Relaxed structures from a DFT study of N in place of O at the 180° domain wall on (010) in polar orthorhombic (Pca21) Hf0.5Zr0.5O2

They can include metastable forms and reference structures, such as a clean host or a free molecule. Learned potentials proposed many of the starting structures, and made any amorphous part.

The defect with the wall at one place (Hf28NO111Zr28, charge -1), relaxed in r2SCAN+rVV10:
168
Lattice="5.0325 5.3034 0 -5.0325 5.3034 0 0.0008 0.0001 35.5588" pbc="T T T"
O -1.27 1.387 0.224
O -3.802 6.568 0.228
O 1.231 6.568 0.227
O -1.27 6.691 0.223
Hf 0.014 2.829 1.167
Zr -2.504 5.125 1.172
Zr 2.529 5.125 1.172
Hf 0.014 8.133 1.167
O 1.876 3.309 2.146
O 1.876 8.612 2.146
O -0.63 4.593 2.174
O -0.63 9.897 2.174
O -0.615 1.944 2.906
O -3.143 5.961 2.931
O 1.889 5.961 2.931
O -0.615 7.247 2.906
Hf 0.042 0.172 3.892
Hf 0.042 5.476 3.892
Zr -2.475 7.782 3.885
Zr 2.558 7.782 3.885
O -1.212 3.88 4.879
O -3.742 4.07 4.877
O 1.29 4.07 4.877
O -1.211 9.183 4.879
O 1.292 1.419 5.275
O -1.21 6.531 5.273
O 3.823 6.531 5.273
O 1.291 6.722 5.275
Hf 0.041 2.824 6.256
Zr -2.476 5.131 6.263
Zr 2.557 5.131 6.263
Hf 0.04 8.127 6.256
O 1.886 3.311 7.221
O -0.617 4.596 7.246
O 1.886 8.615 7.221
O -0.618 9.899 7.246
O -0.632 1.944 7.978
O -3.158 5.962 8.006
O 1.875 5.962 8.006
O -0.632 7.247 7.978
Hf 0.011 0.18 8.98
Hf 0.011 5.484 8.98
Zr -2.507 7.779 8.976
Zr 2.525 7.779 8.976
O 1.227 3.919 9.925
O -1.274 4.041 9.928
O 3.759 4.041 9.928
O 1.227 9.223 9.925
O 1.257 1.385 10.354
O -1.244 6.576 10.358
O 3.789 6.575 10.358
O 1.257 6.689 10.354
Hf -0.024 2.833 11.324
Zr -2.538 5.128 11.331
Zr 2.495 5.128 11.331
Hf -0.023 8.136 11.324
O -1.885 3.311 12.279
O 0.622 4.598 12.307
O -1.885 8.615 12.279
O 0.622 9.901 12.308
O 0.615 1.942 13.035
O 0.617 7.244 13.034
O -1.888 5.97 13.058
O 3.144 5.969 13.06
Hf -0.047 0.171 14.049
Hf -0.047 5.477 14.047
Zr -2.564 7.79 14.044
Zr 2.468 7.789 14.044
O 1.195 3.876 15.019
O -1.307 4.084 15.016
O 3.726 4.084 15.018
O 1.194 9.176 15.018
O -1.289 1.431 15.402
O -3.819 6.526 15.397
O 1.212 6.526 15.4
O -1.288 6.736 15.398
Hf -0.046 2.825 16.417
Zr -2.559 5.14 16.426
Zr 2.471 5.139 16.429
Hf -0.043 8.122 16.423
O -1.861 3.332 17.384
O 0.647 4.581 17.415
O -1.858 8.638 17.384
O 0.648 9.885 17.407
O 0.655 1.922 18.081
O -1.837 5.999 18.105
O 3.184 5.992 18.119
O 0.663 7.227 18.095
Hf -0.04 0.162 19.13
Hf -0.039 5.468 19.146
Zr -2.557 7.793 19.132
Zr 2.488 7.799 19.144
O 1.208 3.871 20.114
O -1.322 4.111 20.096
O 3.737 4.081 20.102
O 1.196 9.164 20.107
O -3.804 6.503 20.438
O -1.277 1.423 20.494
O 1.225 6.524 20.486
O -1.282 6.742 20.483
Hf -0.024 2.804 21.55
Zr 2.485 5.13 21.511
Zr -2.57 5.152 21.522
Hf -0.023 8.116 21.511
O -1.87 3.325 22.46
O 0.667 4.604 22.497
O -1.818 8.642 22.473
O 0.666 9.848 22.502
N 0.685 1.901 23.202
O -1.774 5.96 23.211
O 0.686 7.23 23.204
O 3.152 5.953 23.252
Hf -0.006 0.206 24.198
Hf 0.008 5.477 24.223
Zr -2.592 7.751 24.155
Zr 2.523 7.786 24.204
O 1.249 3.897 25.233
O -1.248 4.062 25.209
O 1.258 9.182 25.214
O 3.779 4.079 25.252
O -1.275 1.423 25.615
O 1.24 6.542 25.602
O -1.269 6.7 25.601
O -3.802 6.521 25.665
Hf -0.027 8.127 26.549
Hf -0.001 2.814 26.57
Zr -2.521 5.127 26.576
Zr 2.513 5.129 26.569
O -1.823 3.324 27.586
O 0.673 4.568 27.616
O -1.832 8.628 27.599
O 0.681 9.863 27.622
O 0.65 1.931 28.316
O -1.853 5.97 28.335
O 3.186 5.971 28.332
O 0.654 7.228 28.295
Hf -0.028 0.164 29.287
Hf -0.029 5.471 29.285
Zr -2.548 7.782 29.286
Zr 2.482 7.781 29.274
O 1.228 3.872 30.311
O -1.274 4.074 30.306
O 3.759 4.075 30.311
O 1.229 9.172 30.312
O -1.296 1.424 30.694
O -3.826 6.52 30.697
O 1.207 6.522 30.69
O -1.294 6.727 30.696
Hf -0.037 2.818 31.656
Zr -2.55 5.13 31.662
Zr 2.48 5.133 31.662
Hf -0.034 8.123 31.659
O -1.877 3.313 32.651
O 0.625 4.589 32.675
O -1.877 8.617 32.651
O 0.627 9.891 32.677
O 0.628 1.944 33.404
O -1.879 5.958 33.432
O 3.154 5.958 33.432
O 0.63 7.246 33.403
Hf -0.017 0.178 34.382
Hf -0.017 5.481 34.382
Zr -2.532 7.776 34.375
Zr 2.501 7.776 34.376
O -1.239 3.922 35.353
O -3.771 4.033 35.356
O 1.262 4.033 35.356
O -1.239 9.225 35.353

The defect with the wall at one place (Hf28NO111Zr28, charge -1), relaxed in r2SCAN+rVV10:
168
Lattice="5.0325 5.3034 0 -5.0325 5.3034 0 0.0008 0.0001 35.5588" pbc="T T T"
O -1.195 1.385 0.205
O -3.727 6.575 0.208
O 1.305 6.575 0.208
O -1.195 6.688 0.205
Hf 0.085 2.832 1.175
Zr -2.433 5.127 1.181
Zr 2.599 5.127 1.181
Hf 0.085 8.136 1.174
O -3.086 3.311 2.129
O 1.947 3.311 2.129
O -0.56 4.597 2.157
O -0.56 9.901 2.158
O -0.553 1.941 2.885
O -3.082 5.969 2.91
O 1.95 5.97 2.908
O -0.555 7.244 2.883
Hf 0.11 0.17 3.899
Hf 0.11 5.476 3.897
Zr -2.405 7.789 3.894
Zr 2.627 7.789 3.894
O -1.133 3.875 4.87
O -3.663 4.083 4.869
O 1.369 4.084 4.867
O -1.132 9.175 4.869
O -1.151 1.222 5.247
O -1.15 6.525 5.25
O 1.35 6.736 5.248
O 1.351 1.43 5.252
Hf 0.109 2.824 6.268
Zr -2.408 5.138 6.279
Zr 2.622 5.139 6.277
Hf 0.105 8.122 6.274
O -3.111 3.333 7.234
O 1.924 3.331 7.235
O -0.584 4.58 7.265
O -0.586 9.884 7.257
O -0.593 1.921 7.931
O -0.601 7.225 7.944
O -3.122 5.991 7.969
O 1.899 5.998 7.955
Hf 0.103 0.161 8.981
Hf 0.102 5.467 8.996
Zr -2.425 7.798 8.994
Zr 2.62 7.792 8.983
O 1.384 4.11 9.946
O -1.146 3.87 9.965
O -3.674 4.08 9.952
O -1.133 9.163 9.957
O 1.341 1.422 10.344
O -1.162 6.524 10.336
O 3.867 6.502 10.289
O 1.345 6.741 10.334
Hf 0.088 2.804 11.401
Zr -2.422 5.129 11.361
Zr 2.633 5.15 11.372
Hf 0.086 8.116 11.362
O -3.15 3.337 12.323
O 1.935 3.324 12.31
O -0.603 4.603 12.347
O -0.602 9.848 12.352
N -0.619 1.901 13.054
O -3.088 5.952 13.102
O 1.839 5.96 13.061
O -0.622 7.23 13.055
Hf 0.07 0.204 14.049
Zr 2.655 7.749 14.006
Hf 0.056 5.475 14.073
Zr -2.46 7.784 14.056
O -1.186 3.895 15.084
O -3.715 4.077 15.103
O 1.312 4.061 15.06
O -1.194 9.18 15.065
O 1.339 1.421 15.466
O -1.175 6.54 15.453
O 3.867 6.519 15.516
O 1.333 6.698 15.452
Hf 0.065 2.812 16.421
Zr -2.449 5.128 16.421
Zr 2.585 5.125 16.427
Hf 0.091 8.125 16.399
O -3.136 3.323 17.449
O 1.886 3.323 17.436
O -0.609 4.567 17.467
O -0.617 9.861 17.473
O -0.591 7.226 18.146
O -0.586 1.929 18.167
O -3.122 5.97 18.183
O 1.917 5.969 18.185
Hf 0.092 0.162 19.138
Hf 0.093 5.47 19.136
Zr -2.418 7.78 19.125
Zr 2.611 7.782 19.137
O -1.164 3.87 20.162
O -3.695 4.074 20.161
O 1.338 4.074 20.157
O -1.165 9.171 20.163
O -1.143 1.215 20.547
O -1.143 6.521 20.541
O -3.672 6.727 20.545
O 1.357 6.726 20.547
Hf 0.1 2.818 21.507
Zr -2.417 5.132 21.513
Zr 2.614 5.129 21.513
Hf 0.098 8.122 21.51
O -3.092 3.313 22.502
O 1.941 3.312 22.502
O -0.561 4.588 22.526
O -0.563 9.891 22.527
O -0.564 1.943 23.255
O -3.09 5.957 23.284
O 1.942 5.957 23.283
O -0.566 7.245 23.254
Hf 0.081 0.177 24.233
Hf 0.081 5.48 24.233
Zr -2.437 7.775 24.227
Zr 2.596 7.775 24.226
O 1.303 3.921 25.203
O -1.198 4.033 25.206
O 1.303 9.225 25.203
O -1.198 9.336 25.207
O -1.168 1.264 25.637
O -1.168 6.567 25.637
O -3.7 6.69 25.634
O 1.333 6.691 25.633
Hf 0.049 2.829 26.577
Zr -2.466 5.125 26.582
Zr 2.567 5.125 26.582
Hf 0.049 8.133 26.577
O -1.813 3.308 27.555
O -4.339 4.593 27.583
O 0.693 4.593 27.583
O -1.814 8.612 27.555
O 0.678 1.944 28.315
O -1.826 5.961 28.341
O 3.206 5.961 28.34
O 0.678 7.247 28.315
Hf 0.022 0.172 29.302
Hf 0.021 5.475 29.302
Zr -2.495 7.781 29.295
Zr 2.538 7.781 29.295
O 1.274 3.879 30.288
O -1.227 4.07 30.286
O 3.805 4.07 30.287
O 1.274 9.183 30.288
O -1.228 1.418 30.684
O -3.759 6.531 30.683
O 1.273 6.531 30.682
O -1.228 6.722 30.684
Hf 0.022 2.824 31.666
Zr -2.494 5.131 31.672
Zr 2.539 5.131 31.672
Hf 0.022 8.127 31.666
O -1.824 3.311 32.63
O -1.824 8.614 32.63
O -4.352 4.596 32.655
O 0.68 4.596 32.655
O 0.695 1.944 33.387
O -1.812 5.961 33.416
O 3.221 5.961 33.415
O 0.695 7.247 33.387
Hf 0.052 0.18 34.39
Hf 0.052 5.483 34.39
Zr -2.463 7.779 34.385
Zr 2.57 7.779 34.385
O -1.164 3.919 35.334
O -3.696 4.041 35.337
O 1.336 4.041 35.337
O -1.164 9.222 35.333

The defect with the wall at one place (Hf28NO111Zr28, charge -1), relaxed in r2SCAN+rVV10:
168
Lattice="5.0325 5.3034 0 -5.0325 5.3034 0 0.0008 0.0001 35.5588" pbc="T T T"
O -1.266 1.386 0.216
O -3.798 6.571 0.219
O 1.235 6.571 0.219
O -1.266 6.69 0.216
Hf 0.016 2.831 1.172
Zr -2.502 5.126 1.178
Zr 2.531 5.126 1.178
Hf 0.016 8.135 1.172
O 1.88 3.309 2.138
O 1.88 8.612 2.138
O -0.627 4.597 2.166
O -0.627 9.9 2.166
O -0.617 1.944 2.898
O -3.146 5.965 2.923
O 1.887 5.965 2.923
O -0.618 7.247 2.898
Hf 0.04 0.173 3.897
Hf 0.04 5.476 3.897
Zr -2.476 7.784 3.892
Zr 2.557 7.785 3.892
O -1.208 3.881 4.871
O -3.739 4.073 4.869
O 1.294 4.073 4.87
O -1.208 9.185 4.87
O 1.286 1.42 5.267
O -1.215 6.534 5.264
O 3.817 6.534 5.265
O 1.286 6.724 5.266
Hf 0.04 2.827 6.262
Zr -2.476 5.133 6.269
Zr 2.557 5.133 6.269
Hf 0.041 8.131 6.261
O 1.887 3.313 7.214
O -0.617 4.601 7.238
O 1.887 8.616 7.213
O -0.617 9.904 7.238
O -0.637 1.945 7.971
O -3.163 5.966 7.999
O 1.869 5.967 7.998
O -0.637 7.248 7.969
Hf 0.007 0.182 8.987
Hf 0.007 5.487 8.984
Zr -2.51 7.784 8.983
Zr 2.521 7.783 8.983
O 1.222 3.922 9.918
O -1.279 4.047 9.919
O 3.754 4.047 9.921
O 1.221 9.222 9.917
O 1.252 1.387 10.347
O -1.248 6.582 10.349
O 1.252 6.689 10.348
O 3.783 6.581 10.352
Hf -0.027 2.838 11.328
Zr -2.538 5.131 11.336
Zr 2.491 5.131 11.339
Hf -0.024 8.136 11.334
O -1.889 3.313 12.272
O 3.146 3.315 12.271
O 0.62 4.603 12.304
O 0.621 9.907 12.297
O 0.614 1.945 13.024
O -1.876 5.982 13.044
O 0.623 7.249 13.034
O 3.146 5.975 13.058
Hf -0.046 0.169 14.046
Zr -2.562 7.79 14.048
Hf -0.044 5.474 14.06
Zr 2.483 7.796 14.058
O 1.207 3.882 15.02
O -1.322 4.102 15.001
O 3.736 4.072 15.008
O 1.195 9.175 15.013
O -1.28 1.417 15.413
O -3.807 6.511 15.359
O 1.222 6.533 15.404
O -1.284 6.735 15.403
Zr 2.484 5.129 16.42
Zr -2.569 5.15 16.43
Hf -0.024 8.119 16.42
Hf -0.025 2.806 16.46
O -1.876 3.324 17.367
O 0.66 4.607 17.403
O -1.824 8.64 17.38
O 0.661 9.851 17.41
N 0.676 1.907 18.117
O -1.783 5.958 18.125
O 0.679 7.234 18.117
O 3.146 5.95 18.164
Hf -0.008 0.206 19.108
Hf 0.005 5.477 19.133
Zr -2.593 7.751 19.066
Zr 2.522 7.784 19.115
O 1.248 3.897 20.143
O -1.249 4.061 20.119
O 1.257 9.181 20.124
O 3.778 4.077 20.162
O -1.276 1.422 20.526
O 1.239 6.541 20.512
O -1.27 6.699 20.512
O -3.803 6.519 20.575
Hf -0.001 2.812 21.48
Zr -2.521 5.126 21.485
Zr 2.513 5.129 21.48
Hf -0.026 8.125 21.459
O -1.818 3.325 22.498
O 0.677 4.564 22.529
O -1.828 8.629 22.512
O 0.685 9.859 22.534
O 0.653 1.927 23.224
O -1.851 5.97 23.242
O 3.189 5.97 23.24
O 0.658 7.224 23.203
Hf -0.029 0.161 24.196
Hf -0.03 5.468 24.194
Zr -2.549 7.782 24.195
Zr 2.481 7.781 24.183
O 1.23 3.863 25.229
O -1.272 4.08 25.225
O 3.761 4.08 25.229
O 1.23 9.164 25.23
O -1.296 1.432 25.6
O -3.826 6.509 25.603
O 1.207 6.511 25.596
O -1.294 6.735 25.602
Hf -0.032 2.812 26.57
Zr -2.546 5.133 26.577
Zr 2.485 5.136 26.577
Hf -0.03 8.116 26.573
O -1.841 3.33 27.589
O 0.663 4.566 27.615
O -1.841 8.634 27.589
O 0.665 9.869 27.616
O 0.653 1.921 28.293
O -1.852 5.976 28.32
O 3.181 5.977 28.32
O 0.655 7.223 28.292
Hf -0.037 0.164 29.292
Hf -0.037 5.467 29.292
Zr -2.554 7.784 29.285
Zr 2.479 7.784 29.286
O 1.216 3.868 30.304
O -1.285 4.077 30.302
O 3.747 4.077 30.302
O 1.217 9.171 30.304
O -1.296 1.425 30.686
O -3.828 6.521 30.684
O 1.205 6.521 30.684
O -1.296 6.728 30.685
Hf -0.041 2.82 31.663
Zr -2.558 5.132 31.669
Zr 2.474 5.132 31.669
Hf -0.042 8.123 31.663
O -1.883 3.312 32.644
O -1.883 8.616 32.643
O 0.621 4.591 32.668
O 0.621 9.894 32.668
O 0.631 1.942 33.395
O -1.877 5.96 33.424
O 3.156 5.96 33.424
O 0.631 7.245 33.395
Hf -0.016 0.178 34.387
Hf -0.016 5.481 34.387
Zr -2.53 7.777 34.382
Zr 2.502 7.777 34.382
O -1.235 3.921 35.345
O -3.767 4.037 35.348
O 1.266 4.037 35.348
O -1.235 9.224 35.345

The defect with the wall at one place (Hf28NO111Zr28, charge -1), relaxed in r2SCAN+rVV10:
168
Lattice="5.0325 5.3034 0 -5.0325 5.3034 0 0.0008 0.0001 35.5588" pbc="T T T"
O -1.262 1.385 0.215
O -3.794 6.57 0.219
O 1.238 6.57 0.219
O -1.262 6.689 0.215
Hf 0.021 2.83 1.172
Zr -2.497 5.125 1.178
Zr 2.535 5.125 1.178
Hf 0.021 8.133 1.172
O 1.882 3.309 2.14
O 1.882 8.613 2.14
O -0.625 4.593 2.169
O -0.625 9.897 2.169
O -0.613 1.94 2.896
O -3.141 5.965 2.921
O 1.892 5.965 2.921
O -0.613 7.244 2.896
Hf 0.05 0.17 3.896
Hf 0.051 5.473 3.896
Zr -2.465 7.785 3.891
Zr 2.567 7.785 3.891
O -1.197 3.872 4.88
O -3.728 4.078 4.878
O 1.305 4.078 4.878
O -1.197 9.176 4.879
O 1.296 1.427 5.262
O -1.205 6.523 5.261
O 3.827 6.523 5.261
O 1.296 6.731 5.262
Hf 0.048 2.819 6.266
Zr -2.468 5.135 6.274
Zr 2.565 5.135 6.274
Hf 0.048 8.123 6.267
O 1.866 3.327 7.242
O 1.866 8.63 7.242
O -0.639 4.578 7.268
O -0.639 9.881 7.268
O -0.648 1.92 7.95
O -3.175 5.984 7.977
O 1.857 5.984 7.977
O -0.647 7.224 7.95
Hf 0.042 0.167 8.989
Hf 0.042 5.47 8.987
Zr -2.472 7.791 8.983
Zr 2.56 7.789 8.983
O -1.195 3.87 9.956
O -3.727 4.082 9.957
O 1.305 4.083 9.956
O -1.196 9.174 9.957
O 1.288 1.427 10.338
O -1.213 6.528 10.339
O 3.819 6.528 10.34
O 1.288 6.73 10.341
Hf 0.049 2.827 11.357
Zr -2.466 5.132 11.365
Zr 2.562 5.135 11.368
Hf 0.049 8.129 11.36
O -3.141 3.311 12.302
O 1.891 3.312 12.298
O -0.608 4.602 12.321
O -0.614 9.903 12.321
O -0.641 1.943 13.054
O -3.17 5.971 13.069
O 1.871 5.969 13.084
O -0.641 7.241 13.053
Hf 0.007 0.183 14.077
Hf 0.008 5.482 14.087
Zr -2.511 7.784 14.076
Zr 2.531 7.79 14.084
O 1.231 3.925 15.009
O 3.76 4.04 15.003
O -1.296 4.069 14.992
O 1.219 9.225 15.001
O 1.252 1.375 15.408
O -1.248 6.591 15.446
O 3.783 6.573 15.446
O 1.256 6.691 15.437
Zr -2.547 5.14 16.424
Zr 2.495 5.119 16.421
Hf -0.012 8.139 16.422
Hf -0.014 2.813 16.464
O -1.914 3.305 17.338
O 0.624 4.635 17.378
O -1.861 8.62 17.357
O 0.63 9.881 17.39
O 0.637 7.258 18.144
N 0.62 1.947 18.163
O -1.835 5.94 18.156
O 3.107 5.936 18.188
Hf -0.02 0.212 19.115
Hf -0.009 5.486 19.134
Zr -2.609 7.751 19.076
Zr 2.515 7.781 19.118
O 1.241 3.911 20.142
O -1.256 4.054 20.114
O 1.251 9.19 20.119
O 3.769 4.07 20.155
O -1.283 1.415 20.537
O 1.234 6.549 20.515
O -1.275 6.696 20.52
O -3.806 6.527 20.584
Hf -0.007 2.815 21.48
Zr -2.525 5.126 21.485
Zr 2.506 5.13 21.48
Hf -0.03 8.127 21.458
O -1.827 3.325 22.496
O 0.667 4.567 22.527
O -1.836 8.63 22.509
O 0.676 9.863 22.531
O 0.643 1.932 23.226
O -1.86 5.97 23.245
O 3.179 5.97 23.244
O 0.649 7.229 23.204
Hf -0.034 0.163 24.196
Hf -0.036 5.471 24.195
Zr -2.554 7.784 24.194
Zr 2.477 7.781 24.184
O 1.226 3.866 25.229
O -1.276 4.08 25.224
O 3.757 4.081 25.229
O 1.226 9.166 25.229
O -1.3 1.433 25.601
O -3.83 6.511 25.603
O 1.203 6.514 25.596
O -1.298 6.737 25.602
Hf -0.035 2.813 26.57
Zr -2.549 5.135 26.576
Zr 2.482 5.138 26.577
Hf -0.033 8.118 26.573
O -1.843 3.331 27.589
O 0.661 4.568 27.615
O -1.843 8.636 27.589
O 0.662 9.87 27.616
O 0.651 1.923 28.293
O -1.854 5.977 28.319
O 3.179 5.977 28.32
O 0.653 7.225 28.292
Hf -0.038 0.165 29.292
Hf -0.038 5.468 29.292
Zr -2.555 7.785 29.285
Zr 2.478 7.785 29.286
O 1.216 3.869 30.304
O -1.285 4.078 30.302
O 3.747 4.078 30.302
O 1.217 9.172 30.304
O -1.297 1.426 30.685
O -3.828 6.521 30.684
O 1.205 6.521 30.684
O -1.297 6.729 30.685
Hf -0.041 2.82 31.664
Zr -2.558 5.132 31.669
Zr 2.475 5.132 31.669
Hf -0.041 8.123 31.663
O -1.881 3.313 32.644
O -1.881 8.616 32.644
O 0.623 4.59 32.669
O 0.623 9.894 32.669
O 0.633 1.941 33.395
O -1.874 5.96 33.424
O 3.159 5.96 33.424
O 0.633 7.245 33.395
Hf -0.013 0.178 34.388
Hf -0.013 5.481 34.388
Zr -2.527 7.776 34.382
Zr 2.505 7.776 34.382
O -1.231 3.92 35.346
O -3.763 4.036 35.349
O 1.27 4.036 35.349
O -1.231 9.223 35.346

The defect with the wall at one place (Hf28NO111Zr28, charge -1), relaxed in r2SCAN+rVV10:
168
Lattice="5.0325 5.3034 0 -5.0325 5.3034 0 0.0008 0.0001 35.5588" pbc="T T T"
O -1.208 1.386 0.211
O -3.74 6.571 0.215
O 1.292 6.571 0.215
O -1.208 6.689 0.211
Hf 0.075 2.831 1.168
Zr -2.443 5.126 1.174
Zr 2.589 5.126 1.173
Hf 0.075 8.134 1.168
O -3.096 3.31 2.136
O 1.937 3.31 2.136
O -0.57 4.594 2.165
O -0.57 9.898 2.164
O -0.557 1.941 2.891
O -3.085 5.966 2.916
O 1.948 5.966 2.916
O -0.557 7.244 2.891
Hf 0.108 0.17 3.892
Hf 0.108 5.474 3.891
Zr -2.408 7.786 3.886
Zr 2.625 7.786 3.886
O -1.138 3.873 4.875
O -3.669 4.08 4.874
O 1.363 4.08 4.874
O -1.138 9.176 4.875
O -1.147 1.221 5.255
O 1.355 1.429 5.257
O -1.147 6.524 5.255
O 1.355 6.733 5.256
Hf 0.107 2.82 6.262
Zr -2.409 5.137 6.269
Zr 2.624 5.137 6.27
Hf 0.107 8.124 6.261
O -3.109 3.33 7.24
O 1.924 3.33 7.24
O -0.582 4.577 7.266
O -0.582 9.881 7.266
O -0.588 1.921 7.944
O -0.589 7.223 7.942
O -3.115 5.987 7.97
O 1.917 5.988 7.969
Hf 0.108 0.166 8.983
Hf 0.108 5.471 8.981
Zr -2.406 7.794 8.977
Zr 2.626 7.794 8.978
O -1.129 3.868 9.961
O -3.66 4.092 9.96
O 1.373 4.092 9.958
O -1.128 9.167 9.96
O -1.149 1.217 10.328
O 1.354 1.436 10.332
O -1.148 6.52 10.33
O 1.352 6.741 10.328
Hf 0.113 2.824 11.356
Zr -2.403 5.139 11.367
Zr 2.627 5.14 11.365
Hf 0.11 8.122 11.361
O -3.104 3.332 12.32
O 1.93 3.33 12.321
O -0.579 9.886 12.344
O -0.579 4.582 12.352
O -0.59 1.921 13.02
O 1.903 5.998 13.044
O -0.598 7.225 13.03
O -3.12 5.993 13.056
Hf 0.105 0.164 14.07
Hf 0.104 5.468 14.084
Zr -2.423 7.797 14.081
Zr 2.623 7.793 14.071
O -1.141 3.876 15.046
O -3.668 4.075 15.03
O 1.388 4.103 15.026
O -1.129 9.171 15.033
O -1.157 6.534 15.425
O 3.873 6.513 15.386
O -3.687 6.718 15.436
O 1.35 6.732 15.425
Zr -2.412 5.124 16.443
Zr 2.64 5.144 16.449
Hf 0.098 8.124 16.442
Hf 0.098 2.809 16.489
O -3.111 3.32 17.383
O 1.976 3.308 17.373
O -0.56 4.628 17.402
O -0.557 9.875 17.404
N -0.585 1.933 18.174
O -3.054 5.937 18.208
O 1.88 5.942 18.17
O -0.586 7.25 18.158
Hf 0.067 0.22 19.131
Zr 2.633 7.739 19.1
Zr -2.465 7.777 19.142
Hf 0.053 5.49 19.155
O 1.293 3.921 20.113
O -1.201 4.049 20.137
O 3.821 4.033 20.104
O 1.314 9.211 20.142
O -1.188 6.586 20.548
O 1.316 6.657 20.542
O -1.185 1.254 20.622
O -3.707 6.683 20.561
Hf 0.032 2.825 21.477
Zr -2.486 5.117 21.48
Zr 2.557 5.118 21.49
Hf 0.054 8.133 21.459
O -1.813 3.313 22.488
O -4.344 4.582 22.515
O 0.689 4.579 22.51
O -1.81 8.614 22.474
O 0.663 1.943 23.235
O 0.67 7.244 23.226
O 3.183 5.948 23.281
O -1.84 5.958 23.261
Hf 0.003 0.169 24.203
Hf 0.003 5.476 24.197
Zr -2.511 7.779 24.186
Zr 2.519 7.776 24.193
O 1.27 3.872 25.221
O -1.232 4.074 25.222
O 3.8 4.071 25.222
O 1.268 9.175 25.223
O -1.253 1.428 25.611
O -3.784 6.519 25.603
O 1.245 6.519 25.604
O -1.254 6.732 25.603
Hf 0.013 2.816 26.569
Zr -2.505 5.135 26.574
Zr 2.527 5.135 26.574
Hf 0.011 8.118 26.57
O -1.8 3.332 27.585
O -4.328 4.569 27.611
O 0.704 4.569 27.611
O -1.801 8.634 27.585
O 0.695 1.925 28.293
O -1.811 5.976 28.319
O 3.22 5.975 28.32
O 0.694 7.229 28.294
Hf 0.008 0.167 29.29
Hf 0.009 5.47 29.291
Zr -2.508 7.785 29.283
Zr 2.525 7.785 29.283
O 1.264 3.87 30.3
O -1.237 4.078 30.299
O 3.795 4.077 30.299
O 1.265 9.174 30.3
O -1.248 1.426 30.683
O -3.78 6.522 30.682
O 1.253 6.522 30.682
O -1.248 6.729 30.683
Hf 0.008 2.82 31.661
Zr -2.509 5.133 31.666
Zr 2.524 5.133 31.666
Hf 0.008 8.124 31.66
O -1.831 3.313 32.64
O -1.832 8.617 32.64
O 0.673 4.59 32.665
O 0.673 9.894 32.665
O 0.684 1.942 33.392
O -1.823 5.96 33.42
O 3.21 5.96 33.42
O 0.684 7.246 33.392
Hf 0.04 0.179 34.384
Hf 0.039 5.482 34.384
Zr -2.475 7.777 34.379
Zr 2.558 7.777 34.379
O -1.178 3.92 35.341
O -3.71 4.037 35.345
O 1.322 4.037 35.345
O -1.179 9.224 35.341
